Relaxed structures from a DFT study of a Si dangling bond (backed by three Si, a model of the Pb1 centre) near the interface of SiO2 on Si(001) (model 2)

They can include metastable forms and reference structures, such as a clean host or a free molecule. Learned potentials proposed many of the starting structures, and made any amorphous part.

A reaction's end (H7O84Si167, net moment 1 μB), relaxed in HSE06:
258
Lattice="12.1738 0 0 0 12.1738 0 0.0833 -0.0539 29.9199" pbc="T T T"
H 0.646 9.284 0.109
Si 8.982 6.889 0.248
Si 7.031 10.74 0.555
Si 4.101 5.261 0.686
O 7.78 7.895 0.68
Si 0.951 0.418 0.848
O 8.503 5.51 0.942
Si 10.052 2.998 1.118
O 3.896 6.811 1.09
H 3.531 1.233 1.176
Si 4.919 1.755 1.249
Si 0.007 4.092 1.247
Si 11.054 7.658 1.151
O 2.092 11.481 1.214
Si 10.928 11.639 1.272
O 3.023 9.121 1.918
Si 7.305 8.832 1.957
Si 6.158 0.047 2.23
Si 1.131 2.342 2.314
Si 8.713 4.564 2.262
Si 4.741 3.76 2.381
Si 3.553 7.662 2.438
Si 11.018 9.626 2.431
Si 9.931 1.134 2.503
Si 12.041 6.047 2.501
Si 2.539 10.576 2.497
Si 5.594 8.002 3.537
Si 6.732 4.254 3.567
Si 9.053 9.166 3.602
Si 4.376 11.497 3.649
Si 7.938 0.648 3.651
Si 2.961 3.003 3.688
Si 1.796 6.678 3.71
Si 10.255 5.444 3.842
Si 0.639 10.203 3.826
Si 11.651 1.807 3.89
Si 6.135 6.12 4.913
Si 3.683 1.165 4.988
Si 7.308 2.46 5.01
Si 9.643 7.345 5.049
Si 4.948 9.71 5.043
Si 8.503 10.972 5.013
Si 2.392 4.836 5.054
Si 0.048 12.09 5.126
Si 10.965 3.642 5.174
Si 1.223 8.423 5.179
Si 4.291 5.474 6.313
Si 1.894 0.552 6.415
Si 5.488 1.821 6.365
Si 9.11 3.019 6.44
Si 7.863 6.699 6.412
Si 11.502 7.878 6.439
Si 3.105 9.089 6.412
Si 6.72 10.35 6.415
Si 10.338 11.526 6.403
Si 0.617 4.265 6.487
Si 6.102 0.002 7.744
Si 4.885 3.655 7.721
Si 3.682 7.265 7.749
Si 9.742 1.178 7.764
Si 1.252 2.39 7.766
Si 8.505 4.866 7.768
Si 12.145 6.082 7.82
Si 7.285 8.522 7.776
Si 10.941 9.72 7.783
Si 2.485 10.915 7.777
Si 7.925 0.574 9.113
Si 11.589 1.768 9.113
Si 3.069 3.029 9.111
Si 6.691 4.245 9.125
Si 1.835 6.708 9.12
Si 5.467 7.911 9.132
Si 9.114 9.112 9.127
Si 0.624 10.325 9.113
Si 4.296 11.564 9.119
Si 10.322 5.454 9.155
Si 3.672 1.197 10.486
Si 7.293 2.382 10.46
Si 10.948 3.589 10.456
Si 2.445 4.867 10.45
Si 6.103 6.094 10.473
Si 9.731 7.31 10.488
Si 1.228 8.529 10.502
Si 4.872 9.751 10.487
Si 8.531 10.938 10.489
Si 12.199 12.127 10.505
Si 9.122 2.951 11.803
Si 0.604 4.243 11.777
Si 4.277 5.476 11.807
Si 7.914 6.725 11.846
Si 11.549 7.933 11.848
Si 6.698 10.364 11.834
Si 1.863 0.559 11.866
Si 5.489 1.785 11.858
Si 3.047 9.182 11.859
Si 10.368 11.497 11.863
Si 1.251 2.436 13.124
Si 8.505 4.815 13.076
Si 12.126 6.062 13.116
Si 3.692 7.331 13.128
Si 9.715 1.128 13.199
Si 4.909 3.652 13.161
Si 7.354 8.598 13.207
Si 10.985 9.717 13.314
Si 2.434 10.939 13.338
Si 6.036 12.121 13.254
Si 11.601 1.789 14.433
Si 10.275 5.415 14.446
Si 1.804 6.735 14.359
Si 3.085 3.033 14.477
Si 6.748 4.257 14.51
Si 5.521 7.957 14.494
Si 7.876 0.51 14.583
Si 9.137 9.163 14.688
Si 4.269 11.496 14.738
Si 0.605 10.343 14.754
Si 2.548 4.978 15.662
Si 7.404 2.433 15.835
Si 10.973 3.59 15.761
Si 6.362 6.199 15.786
Si 9.405 7.106 15.84
Si 3.666 1.282 15.941
Si 12.156 0.144 15.999
Si 1.161 8.341 15.953
Si 4.862 9.563 16.101
Si 8.491 10.98 16.142
O 7.874 6.649 16.404
Si 0.616 4.481 16.919
Si 4.231 6.031 16.99
Si 11.485 7.28 17.1
Si 10.107 0.272 17.223
Si 5.564 1.987 17.174
Si 9.352 2.595 17.169
Si 1.794 0.923 17.326
Si 3.212 8.211 17.265
Si 6.746 9.965 17.529
O 12.12 5.846 17.558
O 5.321 3.342 18.038
O 6.006 0.852 18.238
H 2.164 11.974 18.222
Si 1.468 3.015 18.49
O 11.329 8.061 18.505
O 9.128 3.354 18.631
Si 4.279 4.409 18.662
O 2.994 8.492 18.873
O 2.904 3.615 18.996
Si 6.02 11.615 19.007
O 9.944 10.164 19.143
Si 7.284 8.409 19.341
O 8.835 7.867 19.415
Si 10.504 11.66 19.381
O 6.26 7.14 19.489
Si 10.253 8.642 19.532
O 4.537 11.373 19.621
O 0.501 2.965 19.788
O 12.07 11.71 19.843
O 4.886 4.944 20.06
Si 8.915 3.208 20.234
O 7.069 11.707 20.24
O 7.91 1.981 20.515
Si 2.939 8.313 20.482
O 9.651 0.063 20.632
Si 5.388 6.365 20.633
H 7.063 9.228 20.554
O 2.335 0.023 20.796
O 10.335 2.896 20.93
O 1.447 7.895 20.937
Si 8.129 0.463 21.015
O 8.258 4.495 20.972
O 4.076 7.26 20.981
O 10.985 8.654 20.96
Si 3.655 11.262 20.964
Si 11.915 2.775 21.189
O 3.238 9.727 21.181
Si 0.758 12.12 21.164
Si 12.203 7.909 21.718
O 0.192 1.334 21.756
O 11.715 6.378 21.82
O 6.319 5.991 21.912
O 4.544 11.693 22.231
O 0.127 3.866 22.297
Si 7.348 4.788 22.294
O 0.633 10.998 22.289
H 7.949 0.323 22.461
O 6.59 3.422 22.744
Si 12.002 5.293 22.965
O 0.122 8.645 23.166
O 8.246 5.223 23.576
Si 12.223 10.217 23.555
O 4.986 1.561 23.723
Si 4.606 0.002 23.764
O 1.128 5.801 23.754
O 10.713 10.748 23.803
O 10.801 5.299 24.024
Si 6.105 2.65 24.083
O 3.156 11.935 24.436
Si 9.412 4.793 24.62
O 5.717 11.387 24.614
O 9.54 3.182 24.743
O 7.319 1.883 24.846
O 8.208 10.632 24.784
O 0.977 10.502 24.855
O 3.211 5.257 25.041
O 5.602 6.347 24.957
O 6.333 8.871 24.958
Si 9.724 11.101 25.032
O 5.434 3.741 25.053
O 9.646 0.543 25.223
Si 1.626 5.409 25.223
Si 6.727 10.385 25.352
Si 8.826 1.923 25.451
Si 4.722 5.101 25.497
Si 2.384 10.999 25.491
O 0.972 3.97 25.62
Si 6.043 7.594 25.882
O 3.311 9.736 25.89
O 9.178 5.46 26.08
O 10.308 10.199 26.236
O 1.226 6.592 26.257
O 2.889 2.466 26.631
O 7.359 7.232 26.741
Si 1.361 2.941 26.814
O 0.433 1.592 26.885
O 4.843 7.908 26.913
O 2.121 11.777 26.877
O 8.777 2.222 27.035
O 6.657 10.542 26.981
O 4.721 5.146 27.112
H 3.608 2.675 27.233
Si 8.251 6.006 27.288
Si 3.73 9.002 27.276
O 12.006 8.526 27.528
Si 1.069 7.449 27.623
Si 11.119 9.898 27.588
Si 0.895 0.248 27.696
O 7.278 4.79 27.756
O 2.426 8.293 27.903
O 11.99 11.237 27.864
O 5.394 2.906 28.103
O 1.119 3.781 28.156
Si 5.747 4.495 28.156
O 5.491 0.281 28.292
O 4.421 10.037 28.325
Si 5.831 10.859 28.366
O 9.27 0.163 28.533
Si 8.863 1.727 28.553
O 9.102 6.553 28.557
O 0.893 6.354 28.822
O 9.995 9.805 28.772
Si 5.844 1.666 29.058
O 1.292 0.726 29.194
O 7.436 1.828 29.293
Si 1.282 4.841 29.342
O 9.853 2.652 29.43
O 5.461 5.12 29.606
Si 9.392 11.101 29.608
O 2.846 4.763 29.807
H 1.379 9.514 29.799

A reaction's end (H7O84Si167, net moment 1 μB), relaxed in HSE06:
258
Lattice="12.1738 0 0 0 12.1738 0 0.0833 -0.0539 29.9199" pbc="T T T"
H 12.07 8.174 0.087
Si 9.037 6.912 0.241
H 11.987 10.813 0.27
Si 6.991 10.719 0.555
Si 4.123 5.271 0.691
O 7.823 7.88 0.727
Si 0.991 0.476 0.867
O 8.608 5.52 0.941
Si 10.085 2.988 1.092
O 3.918 6.82 1.096
Si 11.127 7.726 1.125
H 3.538 1.246 1.188
Si 0.025 4.106 1.23
O 2.086 11.49 1.207
Si 10.954 11.49 1.214
Si 4.929 1.759 1.257
O 2.996 9.116 1.906
Si 7.298 8.825 1.975
Si 6.16 0.042 2.233
Si 1.17 2.389 2.326
Si 8.755 4.558 2.258
Si 4.766 3.77 2.384
Si 3.548 7.668 2.438
Si 9.978 1.114 2.452
Si 12.05 6.06 2.487
Si 10.964 9.594 2.531
Si 2.526 10.575 2.487
Si 5.585 8.004 3.544
Si 7.967 0.645 3.628
Si 6.759 4.264 3.557
Si 4.37 11.496 3.645
Si 2.995 3.027 3.706
Si 1.799 6.679 3.711
Si 9.004 9.167 3.668
Si 10.278 5.445 3.841
Si 0.634 10.21 3.837
Si 11.674 1.797 3.867
Si 6.14 6.119 4.913
Si 3.692 1.167 4.99
Si 7.326 2.459 4.994
Si 4.949 9.717 5.048
Si 8.497 10.992 5.038
Si 2.404 4.849 5.066
Si 9.635 7.331 5.069
Si 0.059 12.095 5.134
Si 10.978 3.634 5.158
Si 1.23 8.426 5.181
Si 4.302 5.479 6.322
Si 1.903 0.559 6.421
Si 5.503 1.823 6.359
Si 9.121 3.02 6.431
Si 7.858 6.691 6.427
Si 11.506 7.88 6.439
Si 3.109 9.09 6.418
Si 6.714 10.362 6.427
Si 10.346 11.534 6.41
Si 0.624 4.261 6.484
Si 4.893 3.654 7.72
Si 6.102 0.011 7.753
Si 9.748 1.184 7.768
Si 1.259 2.393 7.772
Si 8.507 4.858 7.773
Si 12.148 6.079 7.817
Si 3.69 7.268 7.756
Si 7.288 8.526 7.779
Si 10.946 9.721 7.785
Si 2.489 10.918 7.78
Si 7.931 0.579 9.116
Si 11.594 1.772 9.117
Si 3.076 3.031 9.114
Si 6.695 4.24 9.131
Si 1.839 6.707 9.12
Si 5.473 7.915 9.139
Si 9.117 9.114 9.129
Si 0.628 10.327 9.115
Si 4.296 11.569 9.126
Si 10.326 5.453 9.155
Si 3.673 1.2 10.493
Si 7.295 2.382 10.467
Si 10.952 3.592 10.46
Si 2.45 4.868 10.452
Si 6.108 6.094 10.475
Si 9.734 7.31 10.489
Si 1.232 8.529 10.503
Si 4.876 9.754 10.491
Si 8.534 10.94 10.491
Si 12.202 12.128 10.508
Si 9.126 2.953 11.807
Si 0.608 4.245 11.779
Si 4.281 5.478 11.809
Si 7.918 6.725 11.848
Si 11.551 7.934 11.848
Si 6.701 10.366 11.837
Si 1.864 0.56 11.87
Si 5.491 1.784 11.864
Si 3.049 9.182 11.86
Si 10.371 11.497 11.866
Si 1.253 2.437 13.127
Si 8.507 4.816 13.08
Si 12.129 6.064 13.118
Si 3.695 7.332 13.13
Si 9.716 1.128 13.202
Si 4.911 3.653 13.164
Si 7.356 8.598 13.209
Si 10.987 9.717 13.316
Si 2.435 10.939 13.341
Si 6.037 12.12 13.258
Si 11.603 1.789 14.435
Si 10.278 5.416 14.448
Si 1.806 6.735 14.361
Si 3.087 3.034 14.479
Si 6.749 4.258 14.513
Si 5.523 7.958 14.497
Si 7.876 0.51 14.586
Si 9.139 9.163 14.69
Si 4.27 11.494 14.742
Si 0.606 10.343 14.757
Si 2.55 4.978 15.665
Si 7.402 2.433 15.837
Si 10.974 3.591 15.762
Si 6.364 6.199 15.789
Si 9.407 7.106 15.842
Si 3.666 1.282 15.942
Si 12.156 0.144 16
Si 1.162 8.341 15.955
Si 4.862 9.562 16.105
Si 8.49 10.979 16.144
O 7.876 6.649 16.406
Si 0.617 4.48 16.921
Si 4.232 6.031 16.994
Si 11.486 7.279 17.102
Si 10.106 0.272 17.223
Si 5.563 1.985 17.177
Si 9.352 2.595 17.167
Si 1.795 0.922 17.327
Si 3.212 8.21 17.27
Si 6.746 9.963 17.532
O 12.121 5.845 17.561
O 5.32 3.34 18.041
O 6.002 0.849 18.241
H 2.166 11.973 18.222
Si 1.467 3.013 18.49
O 11.329 8.06 18.507
O 9.125 3.357 18.627
Si 4.278 4.407 18.666
O 2.991 8.489 18.878
O 2.902 3.614 18.998
Si 6.016 11.612 19.011
O 9.939 10.161 19.142
Si 7.284 8.406 19.344
O 8.835 7.862 19.415
Si 10.499 11.657 19.38
O 6.258 7.139 19.494
Si 10.252 8.64 19.533
O 4.534 11.369 19.625
O 0.497 2.958 19.785
O 12.065 11.707 19.84
O 4.884 4.943 20.063
Si 8.91 3.205 20.229
O 7.063 11.704 20.245
O 7.904 1.978 20.505
Si 2.936 8.31 20.487
O 9.646 0.06 20.631
Si 5.386 6.363 20.637
H 7.066 9.226 20.556
O 2.329 0.019 20.793
O 10.328 2.888 20.924
O 1.444 7.89 20.944
Si 8.125 0.463 21.014
O 8.254 4.492 20.969
O 4.074 7.258 20.985
O 10.983 8.654 20.96
Si 3.649 11.26 20.967
Si 11.909 2.768 21.184
O 3.234 9.725 21.186
Si 0.752 12.114 21.161
Si 12.198 7.906 21.721
O 0.185 1.328 21.753
O 11.704 6.377 21.822
O 6.317 5.988 21.915
O 4.531 11.697 22.237
O 0.116 3.859 22.293
Si 7.346 4.784 22.293
O 0.627 10.99 22.284
H 7.947 0.33 22.461
O 6.587 3.417 22.742
Si 11.998 5.287 22.961
O 0.114 8.643 23.169
O 8.249 5.217 23.572
Si 12.207 10.217 23.551
O 4.974 1.565 23.729
O 1.137 5.786 23.734
Si 4.587 0.006 23.77
O 10.694 10.748 23.782
O 10.805 5.292 24.031
Si 6.102 2.647 24.082
O 3.135 11.936 24.438
Si 9.411 4.794 24.624
O 5.69 11.389 24.627
O 7.317 1.873 24.838
O 9.534 3.184 24.761
O 8.182 10.646 24.765
O 0.952 10.513 24.855
O 3.216 5.251 25.039
O 5.599 6.353 24.965
O 6.317 8.875 24.97
Si 9.704 11.093 25.013
O 5.447 3.745 25.056
O 9.642 0.535 25.217
Si 1.633 5.423 25.21
Si 6.71 10.391 25.355
Si 8.82 1.913 25.451
Si 4.727 5.101 25.5
Si 2.362 10.998 25.493
O 0.965 4 25.643
Si 6.025 7.6 25.897
O 3.279 9.726 25.888
O 9.172 5.48 26.075
O 1.245 6.642 26.206
O 10.274 10.162 26.201
O 2.905 2.459 26.545
Si 1.383 2.929 26.789
O 7.34 7.241 26.761
O 0.439 1.592 26.859
O 4.817 7.912 26.921
O 2.112 11.771 26.886
O 8.762 2.196 27.037
O 6.649 10.548 26.985
O 4.728 5.147 27.115
H 3.622 2.627 27.163
Si 8.251 6.021 27.291
Si 3.702 9.008 27.282
O 11.996 8.527 27.51
Si 1.064 7.451 27.596
Si 11.087 9.888 27.558
Si 0.868 0.243 27.679
O 7.29 4.794 27.76
O 11.944 11.245 27.79
O 2.4 8.312 27.932
O 5.402 2.91 28.106
O 1.199 3.711 28.174
Si 5.758 4.498 28.157
O 5.495 0.29 28.299
O 4.397 10.056 28.314
Si 5.812 10.862 28.365
O 9.113 6.576 28.549
O 9.252 0.15 28.561
Si 8.86 1.717 28.559
O 0.903 6.297 28.74
O 9.951 9.786 28.73
Si 5.85 1.673 29.066
O 1.238 0.715 29.19
O 7.44 1.841 29.309
Si 1.314 4.818 29.319
O 9.867 2.651 29.408
O 5.482 5.128 29.609
Si 9.336 11.055 29.604
O 2.869 4.778 29.813
